Relaxed surfaces of HfTiN2 (C2/m)

Miller indices refer to the conventional cell with roughly a = 10.3 Å, b = 3.1 Å, c = 5.4 Å, beta = 100.0°. A slab's termination, or an adsorbate's site, needn't be the most stable one. Unless it was free, the lattice is the bulk crystal's, which may come from another functional.

A (31-1) slab (8 Hf, 16 N and 8 Ti atoms), relaxed in r2SCAN:
32
Lattice="6.2459 0 0 3.0952 6.218 0 0 0 21.6678" pbc="T T F"
N 3.116 0.005 7.522
N 6.232 0.002 7.512
N 3.136 3.106 7.496
N 6.192 3.105 7.517
Hf 1.554 1.515 7.592
Hf 7.748 4.701 7.597
Ti 4.675 1.641 7.732
Ti 4.691 4.577 7.73
N 1.552 1.551 9.66
N 4.653 1.554 9.729
N 4.67 4.697 9.712
N 7.756 4.653 9.683
Hf 6.201 0.032 9.78
Hf 3.126 3.102 9.766
Ti 6.183 3.161 9.784
Ti 6.234 6.154 9.796
Ti 4.704 1.521 11.883
Hf 1.514 1.58 11.901
N 6.233 3.128 11.939
Hf 4.686 4.65 11.888
Ti 7.747 4.747 11.872
N 3.131 0.029 11.985
N 3.088 3.131 12.007
N 9.312 6.203 11.956
Ti 6.196 0.105 13.938
Ti 6.212 3.041 13.936
Hf 3.086 3.167 14.076
N 7.77 4.677 14.146
Hf 6.234 6.199 14.071
N 1.504 1.576 14.172
N 4.695 1.577 14.15
N 4.655 4.68 14.155

A (31-1) slab with CO added as an adsorbate (1 C, 8 Hf, 16 N, 1 O and 8 Ti atoms), relaxed in r2SCAN with the first 16 atoms held:
34
Lattice="6.2459 0 0 3.0952 6.218 0 0 0 21.6678" pbc="T T F"
N 3.136 3.106 6.246
N 3.116 0.005 6.272
N 6.232 0.002 6.262
Hf 1.554 1.515 6.342
N 6.192 3.105 6.267
Hf 7.748 4.701 6.347
Ti 4.675 1.641 6.482
Ti 4.691 4.577 6.48
N 1.552 1.551 8.41
N 7.756 4.653 8.433
Hf 6.201 0.032 8.53
N 4.653 1.554 8.479
Hf 3.126 3.102 8.516
Ti 6.183 3.161 8.534
N 4.67 4.697 8.462
Ti 6.234 6.154 8.546
N 3.13 0.025 10.699
Ti 4.671 1.495 10.668
Hf 1.537 1.566 10.67
N 6.234 3.117 10.693
Hf 4.701 4.663 10.657
Ti 7.734 4.769 10.663
N 9.312 6.211 10.714
N 3.091 3.135 10.758
Ti 6.188 0.089 12.706
Ti 6.216 3.047 12.698
Hf 3.091 3.166 12.836
N 1.469 1.596 12.901
N 4.719 1.588 12.867
N 4.638 4.664 12.894
N 7.78 4.668 12.876
Hf 6.22 6.215 12.952
C 3.108 0.155 15.226
O 3.111 0.28 16.366

A (31-1) slab with CO added as an adsorbate (1 C, 8 Hf, 16 N, 1 O and 8 Ti atoms), relaxed in r2SCAN with the first 16 atoms held:
34
Lattice="6.2459 0 0 3.0952 6.218 0 0 0 21.6678" pbc="T T F"
N 3.136 3.106 6.246
N 3.116 0.005 6.272
N 6.232 0.002 6.262
Hf 1.554 1.515 6.342
N 6.192 3.105 6.267
Hf 7.748 4.701 6.347
Ti 4.675 1.641 6.482
Ti 4.691 4.577 6.48
N 1.552 1.551 8.41
N 7.756 4.653 8.433
Hf 6.201 0.032 8.53
N 4.653 1.554 8.479
Hf 3.126 3.102 8.516
Ti 6.183 3.161 8.534
N 4.67 4.697 8.462
Ti 6.234 6.154 8.546
Ti 4.655 1.486 10.636
N 3.125 0.001 10.746
N 6.221 0.001 10.714
Hf 1.562 1.574 10.667
N 6.234 3.106 10.68
Hf 4.679 4.641 10.671
Ti 7.74 4.758 10.662
N 3.09 3.138 10.769
Ti 6.169 0.051 12.687
Ti 6.232 3.079 12.675
N 1.399 1.583 12.829
N 4.781 1.576 12.757
N 4.651 4.664 12.896
N 7.767 4.665 12.877
Hf 3.115 0.043 12.999
Hf 3.099 3.097 12.992
C 3.12 1.419 14.736
O 3.143 2.52 15.241
